Relaxed surfaces of CoVO4 (Cmcm)

Miller indices refer to the conventional cell with roughly a = 5.5 Å, b = 8.2 Å, c = 5.8 Å. A slab's termination, or an adsorbate's site, needn't be the most stable one. Unless it was free, the lattice is the bulk crystal's, which may come from another functional.

A (011) slab (8 Co, 32 O and 8 V atoms, net moment 4 μB), relaxed in r2SCAN+U:
48
Lattice="5.4507 0 0 0 9.9624 0 0 0 23.9295" pbc="T T F"
O 5.444 1.508 7.103
O 5.434 6.464 7.349
O 1.386 9 7.432
O 4.038 9.002 7.436
V 5.435 8.158 7.93
Co 0.005 5.133 8.499
Co 2.711 9.773 8.456
V 5.438 1.72 8.664
O 5.412 3.4 8.958
O 1.476 0.948 9.377
O 3.944 0.945 9.373
O 5.443 8.056 9.593
O 2.711 3.302 9.712
O 2.716 8.355 9.714
O 1.299 5.762 9.78
O 4.16 5.764 9.766
V 2.727 4.848 10.308
Co 2.717 1.66 10.674
Co 5.446 6.685 10.861
V 2.718 8.419 11.355
O 2.718 0.068 11.701
O 2.723 4.758 11.95
O 1.463 2.36 11.96
O 3.975 2.362 11.958
O 5.443 5.194 12
O 1.25 7.59 11.994
O 4.187 7.589 11.992
O 5.443 9.881 12.25
V 5.444 1.53 12.597
Co 2.719 3.267 13.09
Co 5.447 8.292 13.274
V 5.441 5.105 13.641
O 5.447 1.6 14.237
O 1.418 4.192 14.17
O 4.008 4.189 14.185
O 0.002 6.653 14.234
O 2.722 1.896 14.358
O 1.235 9.007 14.568
O 4.218 9.005 14.574
O 2.748 6.551 14.989
V 2.723 8.231 15.282
Co -0.001 0.177 15.493
Co 2.714 4.819 15.451
V 2.727 1.792 16.021
O 4.122 0.941 16.514
O 1.323 0.954 16.516
O 2.736 3.487 16.601
O 2.712 8.443 16.842

A (011) slab with H added as an adsorbate (8 Co, 1 H, 32 O and 8 V atoms, net moment 15 μB), relaxed in r2SCAN+U with the first 16 atoms held:
49
Lattice="5.4507 0 0 0 9.9624 0 0 0 23.9295" pbc="T T F"
O 0.035 1.366 5.846
O 0.029 6.414 5.98
O 4.131 8.912 6.096
O 1.436 8.965 6.114
V 0.028 8.074 6.606
Co 2.713 9.69 7.147
Co 5.441 5.148 7.21
V 5.427 1.694 7.386
O 5.421 3.413 7.511
O 3.894 0.975 8.061
O 1.41 0.981 8.174
O 5.447 8.022 8.282
O 2.696 3.312 8.462
O 1.27 5.756 8.536
O 4.159 5.754 8.531
O 2.735 8.268 8.476
V 2.714 4.859 9.063
Co 2.693 1.669 9.417
Co 5.441 6.687 9.605
V 2.723 8.408 10.108
O 2.716 0.067 10.417
O 3.972 2.349 10.698
O 1.458 2.354 10.715
O 2.72 4.752 10.699
O 5.437 5.201 10.73
O 1.246 7.589 10.736
O 4.193 7.6 10.766
O 5.442 9.887 11.055
V 5.439 1.549 11.349
Co 2.718 3.275 11.854
Co 0.022 8.271 12.038
V 5.443 5.098 12.373
O 1.415 4.203 12.891
O 4.018 4.21 12.906
O 5.435 1.697 12.993
O 0.026 6.65 12.998
O 2.709 1.948 13.184
O 1.36 8.948 13.243
O 4.264 8.981 13.417
O 2.785 6.684 13.927
V 2.732 8.299 14.079
Co 2.703 4.817 14.233
Co 5.395 0.33 14.323
V 2.662 1.898 14.861
O 1.312 0.845 15.369
O 4.019 1.017 15.391
O 2.616 3.448 15.53
O 2.587 8.514 15.802
H 2.203 9.397 16.013

A (011) slab with H added as an adsorbate (8 Co, 1 H, 32 O and 8 V atoms, net moment 15 μB), relaxed in r2SCAN+U with the first 16 atoms held:
49
Lattice="5.4507 0 0 0 9.9624 0 0 0 23.9295" pbc="T T F"
O 0.035 1.366 5.846
O 0.029 6.414 5.98
O 4.131 8.912 6.096
O 1.436 8.965 6.114
V 0.028 8.074 6.606
Co 2.713 9.69 7.147
Co 5.441 5.148 7.21
V 5.427 1.694 7.386
O 5.421 3.413 7.511
O 3.894 0.975 8.061
O 1.41 0.981 8.174
O 5.447 8.022 8.282
O 2.696 3.312 8.462
O 1.27 5.756 8.536
O 4.159 5.754 8.531
O 2.735 8.268 8.476
V 2.713 4.858 9.064
Co 2.695 1.672 9.419
Co 5.436 6.687 9.603
V 2.717 8.41 10.108
O 2.713 0.068 10.416
O 1.475 2.364 10.714
O 3.966 2.357 10.701
O 2.72 4.752 10.702
O 5.435 5.197 10.744
O 1.24 7.584 10.729
O 4.183 7.59 10.761
O 5.439 9.864 11.036
V 5.445 1.537 11.332
Co 2.721 3.261 11.855
Co 0.009 8.278 12.021
V 5.44 5.102 12.382
O 0.008 1.724 12.941
O 1.44 4.23 12.91
O 3.992 4.23 12.936
O 0.016 6.643 12.989
O 2.717 1.97 13.232
O 1.379 8.932 13.214
O 4.228 8.955 13.376
O 2.767 6.627 13.971
V 2.737 8.299 14.041
Co 2.7 4.831 14.234
Co 5.394 0.355 14.363
V 2.691 1.949 14.923
O 1.426 0.933 15.469
O 4.073 1.216 15.475
O 2.594 3.657 15.519
O 2.61 8.657 15.723
H 2.166 9.549 15.888

A (011) slab with H added as an adsorbate (8 Co, 1 H, 32 O and 8 V atoms, net moment 15 μB), relaxed in r2SCAN+U with the first 16 atoms held:
49
Lattice="5.4507 0 0 0 9.9624 0 0 0 23.9295" pbc="T T F"
O 0.035 1.366 5.846
O 0.029 6.414 5.98
O 4.131 8.912 6.096
O 1.436 8.965 6.114
V 0.028 8.074 6.606
Co 2.713 9.69 7.147
Co 5.441 5.148 7.21
V 5.427 1.694 7.386
O 5.421 3.413 7.511
O 3.894 0.975 8.061
O 1.41 0.981 8.174
O 5.447 8.022 8.282
O 2.696 3.312 8.462
O 1.27 5.756 8.536
O 4.159 5.754 8.531
O 2.735 8.268 8.476
V 2.714 4.859 9.062
Co 2.695 1.669 9.412
Co 5.441 6.692 9.606
V 2.725 8.413 10.109
O 2.72 0.077 10.41
O 3.972 2.35 10.69
O 1.467 2.354 10.714
O 2.725 4.746 10.702
O 0 5.202 10.727
O 1.245 7.599 10.736
O 4.193 7.601 10.758
O 5.444 9.889 11.037
V 5.44 1.547 11.342
Co 2.724 3.266 11.84
Co 0.02 8.287 12.031
V 0.011 5.099 12.367
O 1.42 4.174 12.903
O 4.046 4.177 12.893
O 5.418 1.685 12.983
O 0.022 6.65 12.978
O 2.71 1.958 13.237
O 1.296 9.011 13.256
O 4.28 9.003 13.381
O 2.744 6.637 13.844
V 2.726 8.28 14.083
Co 0.005 0.228 14.243
Co 2.748 4.841 14.174
V 2.667 1.821 14.885
O 1.264 0.973 15.36
O 4.01 0.997 15.382
O 2.681 3.544 15.666
O 2.663 8.53 15.65
H 3.273 3.654 16.42

A (011) slab with H added as an adsorbate (8 Co, 1 H, 32 O and 8 V atoms, net moment 13 μB), relaxed in r2SCAN+U with the first 16 atoms held:
49
Lattice="5.4507 0 0 0 9.9624 0 0 0 23.9295" pbc="T T F"
O 0.035 1.366 5.846
O 0.029 6.414 5.98
O 4.131 8.912 6.096
O 1.436 8.965 6.114
V 0.028 8.074 6.606
Co 2.713 9.69 7.147
Co 5.441 5.148 7.21
V 5.427 1.694 7.386
O 5.421 3.413 7.511
O 3.894 0.975 8.061
O 1.41 0.981 8.174
O 5.447 8.022 8.282
O 2.696 3.312 8.462
O 1.27 5.756 8.536
O 4.159 5.754 8.531
O 2.735 8.268 8.476
V 2.712 4.858 9.06
Co 2.689 1.672 9.423
Co 5.437 6.69 9.607
V 2.71 8.412 10.108
O 2.71 0.07 10.42
O 1.464 2.367 10.72
O 3.957 2.36 10.707
O 2.713 4.755 10.701
O 5.438 5.2 10.746
O 4.18 7.591 10.748
O 1.239 7.594 10.75
O 5.434 9.869 11.055
V 5.435 1.541 11.365
Co 2.712 3.268 11.835
Co 5.427 8.283 12.033
V 5.44 5.097 12.383
O 1.439 4.216 12.92
O 3.993 4.211 12.916
O 0.012 1.703 12.973
O 5.433 6.637 12.99
O 2.717 1.932 13.178
O 4.148 8.973 13.328
O 1.232 8.959 13.352
O 2.712 6.564 14.01
V 2.697 8.282 14.088
Co 2.718 4.82 14.226
Co 5.41 0.134 14.309
V 2.76 1.911 14.836
O 4.111 1.106 15.318
O 1.358 0.909 15.476
O 2.733 3.554 15.472
O 2.682 8.666 15.649
H 1.774 0.125 15.915

A (011) slab with H added as an adsorbate (8 Co, 1 H, 32 O and 8 V atoms, net moment 19 μB), relaxed in r2SCAN+U with the first 16 atoms held:
49
Lattice="5.4507 0 0 0 9.9624 0 0 0 23.9295" pbc="T T F"
O 0.035 1.366 5.846
O 0.029 6.414 5.98
O 4.131 8.912 6.096
O 1.436 8.965 6.114
V 0.028 8.074 6.606
Co 2.713 9.69 7.147
Co 5.441 5.148 7.21
V 5.427 1.694 7.386
O 5.421 3.413 7.511
O 3.894 0.975 8.061
O 1.41 0.981 8.174
O 5.447 8.022 8.282
O 2.696 3.312 8.462
O 1.27 5.756 8.536
O 4.159 5.754 8.531
O 2.735 8.268 8.476
V 2.714 4.873 9.067
Co 2.698 1.672 9.377
Co 5.442 6.69 9.626
V 2.717 8.416 10.109
O 2.716 0.074 10.41
O 1.42 2.337 10.62
O 4.031 2.328 10.591
O 2.721 4.881 10.69
O 5.447 5.234 10.827
O 1.238 7.631 10.774
O 4.193 7.626 10.779
O 5.445 9.932 11.045
V 5.447 1.595 11.272
Co 2.723 3.301 11.894
Co 5.438 8.345 12.046
V 5.45 5.218 12.483
O 0 1.804 13.004
O 1.393 4.348 13.092
O 4.058 4.339 13.087
O 5.447 6.783 13.054
O 2.711 1.96 13.415
O 1.241 9.077 13.371
O 4.192 9.092 13.36
O 2.726 6.674 13.989
V 2.717 8.369 14.097
Co 5.424 0.45 14.155
Co 2.729 4.907 14.31
V 2.776 1.985 15.041
O 4.158 1.16 15.466
O 1.349 0.946 15.59
O 2.741 3.659 15.594
O 2.69 8.715 15.665
H 1.751 0.114 15.945

A (011) slab with H added as an adsorbate (8 Co, 1 H, 32 O and 8 V atoms, net moment 19 μB), relaxed in r2SCAN+U with the first 16 atoms held:
49
Lattice="5.4507 0 0 0 9.9624 0 0 0 23.9295" pbc="T T F"
O 0.035 1.366 5.846
O 0.029 6.414 5.98
O 4.131 8.912 6.096
O 1.436 8.965 6.114
V 0.028 8.074 6.606
Co 2.713 9.69 7.147
Co 5.441 5.148 7.21
V 5.427 1.694 7.386
O 5.421 3.413 7.511
O 3.894 0.975 8.061
O 1.41 0.981 8.174
O 5.447 8.022 8.282
O 2.696 3.312 8.462
O 1.27 5.756 8.536
O 4.159 5.754 8.531
O 2.735 8.268 8.476
V 2.713 4.866 9.064
Co 2.692 1.669 9.395
Co 5.441 6.699 9.624
V 2.718 8.42 10.109
O 2.715 0.081 10.405
O 3.978 2.347 10.628
O 1.457 2.351 10.666
O 2.72 4.818 10.716
O 5.447 5.235 10.794
O 1.244 7.616 10.757
O 4.191 7.617 10.757
O 5.445 9.898 11.009
V 5.434 1.563 11.299
Co 2.724 3.275 11.872
Co 5.441 8.345 12.033
V 0 5.205 12.451
O 5.409 1.786 12.921
O 1.42 4.343 13.028
O 4.033 4.338 13.019
O 5.443 6.753 13.037
O 2.715 2.02 13.311
O 1.259 9.057 13.314
O 4.154 9.063 13.286
O 2.712 6.675 14.011
V 2.721 8.392 14.054
Co 0.016 0.373 14.305
Co 2.733 4.94 14.287
V 2.683 2.053 14.994
O 1.31 1.315 15.48
O 4.023 1.004 15.618
O 2.764 3.709 15.577
O 2.75 8.807 15.621
H 3.562 0.152 15.899

A (011) slab with H added as an adsorbate (8 Co, 1 H, 32 O and 8 V atoms, net moment 15 μB), relaxed in r2SCAN+U with the first 16 atoms held:
49
Lattice="5.4507 0 0 0 9.9624 0 0 0 23.9295" pbc="T T F"
O 0.035 1.366 5.846
O 0.029 6.414 5.98
O 4.131 8.912 6.096
O 1.436 8.965 6.114
V 0.028 8.074 6.606
Co 2.713 9.69 7.147
Co 5.441 5.148 7.21
V 5.427 1.694 7.386
O 5.421 3.413 7.511
O 3.894 0.975 8.061
O 1.41 0.981 8.174
O 5.447 8.022 8.282
O 2.696 3.312 8.462
O 1.27 5.756 8.536
O 4.159 5.754 8.531
O 2.735 8.268 8.476
V 2.714 4.859 9.063
Co 2.691 1.669 9.418
Co 5.446 6.688 9.603
V 2.73 8.411 10.108
O 2.722 0.072 10.418
O 1.459 2.357 10.728
O 3.968 2.352 10.698
O 2.721 4.75 10.701
O 5.445 5.207 10.731
O 1.255 7.594 10.735
O 4.2 7.601 10.756
O 0 9.899 11.037
V 5.433 1.555 11.353
Co 2.72 3.278 11.856
Co 0.033 8.282 12.028
V 0.001 5.102 12.374
O 1.417 4.191 12.9
O 4.03 4.2 12.899
O 5.39 1.682 13.002
O 0.031 6.656 12.988
O 2.702 1.953 13.218
O 1.328 9.006 13.26
O 4.29 8.991 13.381
O 2.751 6.64 13.912
V 2.754 8.278 14.077
Co 0.043 0.231 14.249
Co 2.722 4.819 14.229
V 2.635 1.909 14.881
O 1.234 1.043 15.366
O 4.009 0.855 15.49
O 2.685 3.443 15.539
O 2.746 8.61 15.663
H 3.574 0.023 15.843
